Relaxed surfaces of RaTe (Fm-3m)

Miller indices refer to the conventional cell with roughly a = 7.1 Å. A slab's termination, or an adsorbate's site, needn't be the most stable one. Unless it was free, the lattice is the bulk crystal's, which may come from another functional.

A (111) slab (8 Ra and 8 Te atoms), relaxed in r2SCAN+rVV10:
16
Lattice="5.1011 0 0 0 8.8354 0 0 0 32.5802" pbc="T T F"
Te 0 2.842 8.225
Ra 2.551 4.237 9.929
Ra 0 0.165 10.154
Te 0 5.939 12.07
Te 2.551 1.427 12.185
Ra 0 2.996 14.211
Ra 2.551 7.314 14.202
Te 0 0.02 16.273
Te 2.551 4.398 16.308
Ra 2.551 1.421 18.37
Ra 0 5.939 18.378
Te 0 2.991 20.395
Te 2.551 7.314 20.511
Ra 2.551 4.253 22.427
Ra 0 0.181 22.651
Te 2.551 1.575 24.356

A (100) slab (6 Ra and 6 Te atoms), relaxed in r2SCAN+rVV10 with the first 4 atoms held:
12
Lattice="5.1011 0 0 0 5.1011 0 0 0 33.9552" pbc="T T F"
Te 0 0 15.174
Ra 2.551 2.551 15.174
Ra 0 0 18.781
Te 2.551 2.551 18.781
Te 0 0 7.963
Ra 2.551 2.551 8.032
Ra 0 0 11.552
Te 2.551 2.551 11.57
Te 0 0 22.385
Ra 2.551 2.551 22.403
Ra 0 0 25.923
Te 2.551 2.551 25.992
